Relaxed structures: C2/m Ga2O3(100) on I-42d AgAlTe2(103)

4 cells of Ga2O3(100) on 1 of AgAlTe2(103), with [010] along [010]; the film is strained by +4.2% and −3.1% in the plane and −0.4% along its normal. The learned potential PET-MAD placed the film on the substrate, for up to three pairs of terminations. DFT then relaxed up to 6 Å on each side of the interface, with the rest of the substrate held and the rest of the film rigid, and the same atoms of each slab alone.

The interface (12 Ag, 12 Al, 64 Ga, 96 O and 24 Te atoms), relaxed in r2SCAN+rVV10:
208
Lattice="6.3378 0 0 -3.1689 11.2497 0 0 0 56" pbc="T T F"
Te 1.027 9.081 6.567
Te 1.5 4.655 7.109
Ag 2.883 10.661 7.546
Ag 2.533 7.132 7.854
Te 1.832 0.604 8.631
Al 2.686 3.055 8.579
Al 0.073 9.588 8.881
Te -1.551 7.552 9.432
Ag 0.35 5.369 9.532
Te 4.675 3.336 10.211
Ag -0.087 1.049 10.643
Te 1.576 10.008 11.012
Al 3.219 8.01 11.475
Te 1.713 5.897 11.911
Al 3.169 3.754 12.335
Te 1.584 1.72 12.827
Ag 0 10.718 13.182
Te -1.713 8.575 13.605
Ag 0 6.432 14.029
Te 4.753 4.181 14.384
Al 0 2.146 14.876
Te 4.882 0.003 15.3
Al 3.169 9.11 15.723
Te 1.584 7.076 16.215
Ag 3.169 4.824 16.57
Te 1.456 2.681 16.994
Ag 3.169 0.538 17.418
Te -1.584 9.536 17.772
Al 0 7.502 18.265
Te -1.456 5.359 18.688
Al 0 3.216 19.112
Te 4.753 1.182 19.604
Ag 3.169 10.18 19.959
Te 1.456 8.037 20.383
Ag 3.169 5.894 20.806
Te 1.56 3.67 21.173
Al 3.191 1.667 21.635
Te -1.313 10.686 21.891
Al -0.039 8.491 22.514
Ag -0.147 4.511 23.277
Te -1.791 6.683 23.257
Te 4.846 2.111 23.611
Ag 2.961 10.933 23.635
Te 1.366 9.01 24.645
Te 1.925 4.555 25.164
Al 2.894 7.071 25.45
Al 3.255 2.231 25.649
Te 1.527 0.37 25.762
O 3.018 7.651 27.172
O 3.875 2.366 27.317
O 0.194 8.23 27.628
O 0.247 2.687 27.754
Ga 1.567 4.06 27.8
O -0.005 5.179 27.774
Ga -0.987 9.722 27.823
O 0.653 10.672 27.773
O 3.381 4.854 27.894
Ga 1.912 9.257 27.863
Ga 5.01 3.804 27.96
O -2.815 10.252 28.028
Ga 0.487 0.939 28.401
Ga 3.705 1.018 28.643
Ga 3.291 6.51 28.65
Ga 0.085 6.75 28.69
O 2.055 1.03 29.506
O 5.284 1.016 29.584
O 1.712 6.6 29.607
O -1.506 6.744 29.635
O 1.753 3.776 29.716
O -1.102 9.4 29.739
O 4.918 3.72 29.826
O 1.971 9.203 29.776
Ga 3.608 9.409 30.616
Ga 0.193 3.769 30.708
Ga 3.307 3.8 30.709
Ga 0.429 9.409 30.746
Ga 1.978 0.878 31.515
Ga 5.189 0.86 31.53
O 0.178 5.369 31.572
O 3.347 5.377 31.596
Ga -1.401 6.503 31.578
Ga 1.778 6.503 31.563
O -2.743 10.973 31.551
O 0.426 11.017 31.567
O 0.309 2.252 31.733
O 3.421 2.272 31.72
O 0.297 7.875 31.744
O 3.488 7.913 31.73
O 1.882 1.109 33.519
O 5.051 1.109 33.519
O -1.287 6.734 33.519
O 1.882 6.734 33.519
O 1.882 3.666 33.647
O 5.051 3.666 33.647
O -1.286 9.29 33.647
O 1.882 9.29 33.647
Ga 0.297 2.524 33.669
Ga 3.466 2.524 33.669
Ga 0.297 8.149 33.669
Ga 3.466 8.149 33.669
Ga -1.288 5.225 34.582
Ga 1.881 5.225 34.582
Ga -1.288 10.849 34.582
Ga 1.881 10.849 34.582
O 0.298 2.352 35.594
O 3.467 2.352 35.594
O 0.297 5.25 35.56
O 3.466 5.25 35.56
O 0.298 7.977 35.594
O 3.467 7.977 35.594
O -2.872 10.875 35.56
O 0.297 10.875 35.56
Ga 1.883 2.376 36.575
Ga 5.052 2.376 36.575
Ga -1.286 8.001 36.575
Ga 1.883 8.001 36.575
O 1.882 3.937 37.511
O 5.05 3.937 37.511
Ga 0.297 5.075 37.485
Ga 3.466 5.075 37.485
O -1.287 9.562 37.511
O 1.881 9.562 37.511
Ga -2.872 10.7 37.485
Ga 0.297 10.7 37.485
O 1.883 0.863 37.633
O 5.052 0.863 37.633
O -1.286 6.488 37.633
O 1.883 6.488 37.633
O 0.297 5.322 39.439
O 3.466 5.322 39.439
O -2.872 10.947 39.439
O 0.297 10.947 39.439
Ga 1.882 1.112 39.589
Ga 5.051 1.112 39.589
O 0.298 2.254 39.567
O 3.467 2.254 39.567
Ga -1.287 6.737 39.589
Ga 1.882 6.737 39.589
O 0.298 7.878 39.567
O 3.467 7.878 39.567
Ga 0.297 3.813 40.502
Ga 3.466 3.813 40.502
Ga 0.297 9.438 40.502
Ga 3.466 9.438 40.502
O 1.883 0.94 41.514
O 5.052 0.94 41.514
O 1.881 3.838 41.48
O 5.05 3.838 41.48
O -1.286 6.565 41.514
O 1.883 6.565 41.514
O -1.288 9.463 41.48
O 1.881 9.463 41.48
Ga 0.299 0.965 42.495
Ga 3.468 0.965 42.495
Ga 0.299 6.589 42.495
Ga 3.468 6.589 42.495
O 0.297 2.525 43.431
O 3.466 2.525 43.431
Ga 1.882 3.663 43.405
Ga 5.05 3.663 43.405
O 0.297 8.15 43.431
O 3.466 8.15 43.431
Ga -1.287 9.288 43.405
Ga 1.881 9.288 43.405
O 0.299 5.076 43.553
O 3.468 5.076 43.553
O -2.87 10.701 43.553
O 0.299 10.701 43.553
O 1.883 3.928 45.347
O 5.052 3.928 45.347
O -1.286 9.552 45.347
O 1.883 9.552 45.347
O 1.883 0.814 45.452
O 5.052 0.814 45.452
Ga 0.298 5.307 45.533
Ga 3.466 5.307 45.533
O -1.286 6.439 45.452
O 1.883 6.439 45.452
Ga -2.871 10.932 45.533
Ga 0.298 10.932 45.533
Ga 1.883 2.387 46.342
Ga 5.052 2.387 46.342
Ga -1.286 8.011 46.342
Ga 1.883 8.011 46.342
O 0.299 2.416 47.287
O 3.468 2.416 47.287
O 0.299 8.041 47.287
O 3.468 8.041 47.287
O 0.298 5.185 47.483
O 3.467 5.185 47.483
O -2.87 10.809 47.483
O 0.298 10.809 47.483
Ga -1.286 5.2 48.489
Ga 1.883 5.2 48.489
Ga -1.286 10.825 48.489
Ga 1.883 10.825 48.489
Ga 0.297 2.396 49.173
Ga 3.466 2.396 49.173
Ga 0.297 8.021 49.173
Ga 3.466 8.021 49.173
O 1.88 1.175 49.405
O 5.049 1.175 49.405
O 1.884 3.61 49.424
O 5.053 3.61 49.424
O -1.289 6.8 49.405
O 1.88 6.8 49.405
O -1.285 9.235 49.424
O 1.884 9.235 49.424

The strained slab of C2/m Ga2O3(100) alone (64 Ga and 96 O atoms), relaxed in r2SCAN+rVV10:
160
Lattice="6.3378 0 0 -3.1689 11.2497 0 0 0 35.84" pbc="T T F"
O 0.297 2.562 7.041
O 3.466 2.562 7.041
O 0.297 8.187 7.041
O 3.466 8.187 7.041
O 0.297 5.001 7.061
O 3.466 5.001 7.062
O -2.872 10.626 7.061
O 0.297 10.626 7.062
Ga 1.881 3.779 7.281
Ga 5.05 3.779 7.281
Ga -1.287 9.404 7.281
Ga 1.882 9.404 7.281
Ga 0.297 0.974 7.979
Ga 3.466 0.974 7.979
Ga 0.297 6.599 7.979
Ga 3.466 6.599 7.979
O 1.882 0.99 8.983
O 5.051 0.99 8.983
O -1.287 6.616 8.983
O 1.881 6.616 8.983
O 1.882 3.76 9.164
O 5.05 3.76 9.164
O -1.287 9.385 9.164
O 1.881 9.385 9.164
Ga 0.297 3.789 10.108
Ga 3.466 3.789 10.109
Ga 0.297 9.413 10.108
Ga 3.466 9.413 10.108
Ga 1.881 0.869 10.934
Ga 5.05 0.869 10.934
Ga -1.288 6.494 10.934
Ga 1.881 6.493 10.934
O 0.297 5.362 10.998
O 3.466 5.361 10.999
O -2.872 10.986 10.998
O 0.297 10.986 10.998
O 0.297 2.249 11.108
O 3.466 2.249 11.108
O 0.297 7.874 11.108
O 3.466 7.874 11.108
O 1.881 1.101 12.902
O 5.05 1.101 12.902
O -1.288 6.726 12.902
O 1.881 6.726 12.902
O 1.882 3.658 13.031
O 5.051 3.658 13.031
O -1.287 9.282 13.031
O 1.882 9.282 13.031
Ga 0.297 2.516 13.053
Ga 3.466 2.516 13.053
Ga 0.297 8.141 13.053
Ga 3.466 8.141 13.053
Ga -1.288 5.217 13.966
Ga 1.881 5.217 13.966
Ga -1.288 10.841 13.966
Ga 1.881 10.841 13.966
O 0.296 5.242 14.944
O 3.465 5.242 14.944
O -2.872 10.867 14.944
O 0.297 10.867 14.944
O 0.298 2.344 14.978
O 3.467 2.344 14.978
O 0.298 7.969 14.978
O 3.467 7.969 14.978
Ga 1.883 2.369 15.959
Ga 5.052 2.369 15.959
Ga -1.286 7.993 15.959
Ga 1.883 7.993 15.959
O 1.881 3.929 16.895
O 5.05 3.929 16.895
Ga 0.297 5.067 16.869
Ga 3.466 5.067 16.869
O -1.288 9.554 16.895
O 1.881 9.554 16.895
Ga -2.872 10.692 16.869
Ga 0.297 10.692 16.869
O 1.883 0.855 17.017
O 5.052 0.855 17.017
O -1.286 6.48 17.017
O 1.883 6.48 17.017
O 0.297 5.314 18.823
O 3.466 5.314 18.823
O -2.872 10.939 18.823
O 0.297 10.939 18.823
Ga 1.881 1.105 18.973
Ga 5.05 1.105 18.973
O 0.298 2.246 18.951
O 3.466 2.246 18.951
Ga -1.287 6.729 18.973
Ga 1.881 6.729 18.973
O 0.298 7.87 18.951
O 3.466 7.87 18.951
Ga 0.296 3.805 19.886
Ga 3.465 3.805 19.886
Ga 0.296 9.43 19.886
Ga 3.465 9.43 19.886
O 1.882 0.932 20.898
O 5.051 0.932 20.898
O 1.881 3.83 20.864
O 5.05 3.83 20.864
O -1.286 6.557 20.898
O 1.883 6.557 20.898
O -1.288 9.455 20.864
O 1.881 9.455 20.864
Ga 0.298 0.957 21.879
Ga 3.467 0.957 21.879
Ga 0.298 6.581 21.879
Ga 3.467 6.581 21.879
O 0.297 2.517 22.815
O 3.465 2.517 22.815
Ga 1.881 3.655 22.789
Ga 5.05 3.655 22.789
O 0.297 8.142 22.815
O 3.466 8.142 22.815
Ga -1.288 9.28 22.789
Ga 1.881 9.28 22.789
O 0.298 5.068 22.937
O 3.467 5.068 22.937
O -2.87 10.693 22.937
O 0.298 10.693 22.937
O 1.883 3.92 24.731
O 5.051 3.92 24.731
O -1.286 9.544 24.731
O 1.883 9.544 24.731
O 1.883 0.806 24.836
O 5.051 0.806 24.836
O -1.286 6.431 24.836
O 1.883 6.431 24.836
Ga 0.297 5.299 24.917
Ga 3.466 5.299 24.917
Ga -2.872 10.924 24.917
Ga 0.297 10.924 24.917
Ga 1.883 2.379 25.726
Ga 5.052 2.379 25.726
Ga -1.286 8.004 25.726
Ga 1.883 8.004 25.726
O 0.298 2.408 26.671
O 3.467 2.408 26.671
O 0.298 8.033 26.671
O 3.467 8.033 26.671
O 0.298 5.177 26.867
O 3.467 5.177 26.867
O -2.871 10.802 26.867
O 0.298 10.802 26.867
Ga -1.286 5.192 27.873
Ga 1.882 5.192 27.873
Ga -1.286 10.817 27.873
Ga 1.882 10.817 27.873
Ga 0.296 2.388 28.557
Ga 3.465 2.388 28.557
Ga 0.296 8.013 28.557
Ga 3.465 8.013 28.557
O 1.88 1.167 28.789
O 5.049 1.167 28.789
O 1.884 3.602 28.808
O 5.053 3.602 28.808
O -1.289 6.792 28.789
O 1.88 6.792 28.789
O -1.285 9.227 28.808
O 1.884 9.227 28.808

The interface (12 Ag, 12 Al, 64 Ga, 96 O and 24 Te atoms), relaxed in r2SCAN+rVV10:
208
Lattice="6.3378 0 0 -3.1689 11.2497 0 0 0 57.6" pbc="T T F"
Te -1.694 10.504 6.643
Te -1.459 6.382 7.671
Al -0.583 8.826 8.033
Te 4.734 2.262 8.802
Ag 0.257 0.035 8.957
Al -0.395 4.503 9.056
Te 1.458 9.203 9.608
Ag 3.272 7.072 9.878
Te 1.724 4.788 10.459
Al 3.191 2.597 10.88
Te 1.681 0.517 11.31
Al 0.025 9.657 11.745
Te -1.588 7.63 12.21
Ag 0 5.362 12.586
Te 4.625 3.219 13.01
Ag 0 1.076 13.434
Te 1.584 10.074 13.788
Al 3.169 8.04 14.281
Te 1.713 5.897 14.704
Al 3.169 3.754 15.128
Te 1.584 1.72 15.62
Ag 0 10.718 15.975
Te -1.713 8.575 16.399
Ag 0 6.432 16.822
Te 4.753 4.181 17.177
Al 0 2.146 17.669
Te 4.882 0.003 18.093
Al 3.169 9.11 18.516
Te 1.584 7.076 19.009
Ag 3.169 4.824 19.364
Te 1.456 2.681 19.787
Ag 3.169 0.538 20.211
Te -1.584 9.536 20.566
Al 0 7.502 21.058
Te -1.456 5.359 21.482
Al 0.048 3.234 21.943
Te 4.751 1.205 22.366
Ag 3.093 10.171 22.739
Te 1.505 7.907 23.19
Ag 3.518 5.811 23.851
Te 1.638 3.682 23.989
Al 3.198 1.581 24.465
Al -0.446 8.328 24.827
Te -1.484 10.68 24.857
Ag -0.524 4.369 25.6
Te -1.738 6.712 26.223
Te 4.614 2.083 26.507
Ag 0.107 0.07 26.893
O 6.013 0.375 29.14
O 2.747 0.427 29.166
O -0.357 6.047 29.205
O 2.775 6.058 29.182
O -0.36 8.507 29.172
O 2.787 8.512 29.161
Ga 4.314 1.694 29.303
O -0.351 2.861 29.27
O 2.722 2.904 29.257
Ga -1.957 7.274 29.362
Ga 1.209 7.275 29.419
Ga 1.211 1.673 29.46
Ga -0.376 10.096 30.114
Ga -0.377 4.471 30.16
Ga 2.772 4.497 30.16
Ga 2.8 10.067 30.153
O 4.366 4.493 31.135
O -1.952 10.095 31.131
O 1.207 10.11 31.119
O 4.364 1.613 31.226
O 1.198 4.505 31.164
O 1.195 1.604 31.327
O -1.961 7.262 31.263
O 1.214 7.271 31.299
Ga -0.414 1.653 32.224
Ga 2.804 1.651 32.226
Ga -0.382 7.28 32.231
Ga 2.804 7.279 32.239
O -0.396 3.221 33.129
O 2.794 3.22 33.13
Ga 1.2 4.347 33.089
Ga 4.369 4.365 33.081
O -0.377 8.849 33.133
O 2.797 8.854 33.128
Ga -1.957 9.988 33.079
Ga 1.207 9.984 33.077
O 2.799 0.118 33.243
O 5.944 0.12 33.242
O -0.386 5.747 33.246
O 2.796 5.745 33.248
O 1.204 4.599 35.041
O 4.372 4.599 35.041
O -1.965 10.224 35.041
O 1.204 10.224 35.041
Ga 2.788 0.389 35.192
Ga 5.957 0.389 35.192
O 1.204 1.53 35.17
O 4.373 1.53 35.17
Ga -0.381 6.014 35.192
Ga 2.788 6.014 35.192
O -1.964 7.155 35.17
O 1.204 7.155 35.17
Ga 1.203 3.089 36.105
Ga 4.372 3.089 36.105
Ga -1.966 8.714 36.105
Ga 1.203 8.714 36.105
O 2.789 0.217 37.117
O 5.958 0.217 37.117
O -0.381 3.115 37.083
O 2.788 3.115 37.083
O -0.38 5.842 37.117
O 2.789 5.842 37.117
O -0.381 8.739 37.083
O 2.788 8.739 37.083
Ga 1.205 0.241 38.097
Ga 4.374 0.241 38.097
Ga 1.205 5.866 38.097
Ga 4.374 5.866 38.097
O 1.204 1.802 39.034
O 4.372 1.802 39.034
Ga -0.381 2.94 39.008
Ga 2.788 2.94 39.008
O -1.965 7.426 39.034
O 1.204 7.426 39.034
Ga -0.381 8.565 39.008
Ga 2.788 8.565 39.008
O 1.205 4.353 39.156
O 4.374 4.353 39.156
O -1.964 9.978 39.156
O 1.205 9.978 39.156
O -0.381 3.187 40.961
O 2.788 3.187 40.961
O -0.381 8.812 40.961
O 2.788 8.812 40.961
O 2.789 0.118 41.09
O 5.958 0.118 41.09
Ga 1.204 4.602 41.112
Ga 4.373 4.602 41.112
O -0.38 5.743 41.09
O 2.789 5.743 41.09
Ga -1.965 10.227 41.112
Ga 1.204 10.227 41.112
Ga -0.381 1.678 42.025
Ga 2.788 1.678 42.025
Ga -0.381 7.302 42.025
Ga 2.788 7.302 42.025
O 1.203 1.703 43.003
O 4.372 1.703 43.003
O 1.205 4.43 43.037
O 4.374 4.43 43.037
O -1.966 7.328 43.003
O 1.203 7.328 43.003
O -1.964 10.055 43.037
O 1.205 10.055 43.037
Ga -0.379 4.454 44.017
Ga 2.79 4.454 44.017
Ga -0.379 10.079 44.017
Ga 2.79 10.079 44.017
Ga 1.204 1.528 44.928
Ga 4.372 1.528 44.928
Ga -1.965 7.153 44.928
Ga 1.203 7.153 44.928
O 2.788 0.39 44.954
O 5.957 0.39 44.954
O -0.381 6.015 44.954
O 2.788 6.015 44.954
O -0.379 2.941 45.076
O 2.79 2.941 45.076
O -0.379 8.566 45.076
O 2.79 8.566 45.076
O 1.205 1.792 46.87
O 4.374 1.792 46.87
O -1.964 7.417 46.87
O 1.205 7.417 46.87
O 1.205 4.304 46.975
O 4.374 4.304 46.975
O -1.964 9.928 46.975
O 1.205 9.928 46.975
Ga -0.38 3.172 47.055
Ga 2.788 3.172 47.055
Ga -0.38 8.797 47.055
Ga 2.788 8.797 47.055
Ga 1.205 0.251 47.864
Ga 4.374 0.251 47.864
Ga 1.205 5.876 47.864
Ga 4.374 5.876 47.864
O 2.79 0.281 48.809
O 5.958 0.281 48.809
O -0.379 5.906 48.809
O 2.79 5.906 48.809
O -0.38 3.049 49.006
O 2.789 3.049 49.006
O -0.38 8.674 49.006
O 2.789 8.674 49.006
Ga 1.205 3.065 50.011
Ga 4.374 3.065 50.011
Ga -1.964 8.69 50.011
Ga 1.205 8.69 50.011
Ga 2.788 0.261 50.696
Ga 5.957 0.261 50.696
Ga -0.381 5.885 50.696
Ga 2.788 5.885 50.696
O 1.206 1.475 50.947
O 4.375 1.475 50.947
O 1.202 4.665 50.928
O 4.371 4.665 50.928
O -1.963 7.1 50.947
O 1.206 7.1 50.947
O -1.967 10.29 50.928
O 1.202 10.29 50.928
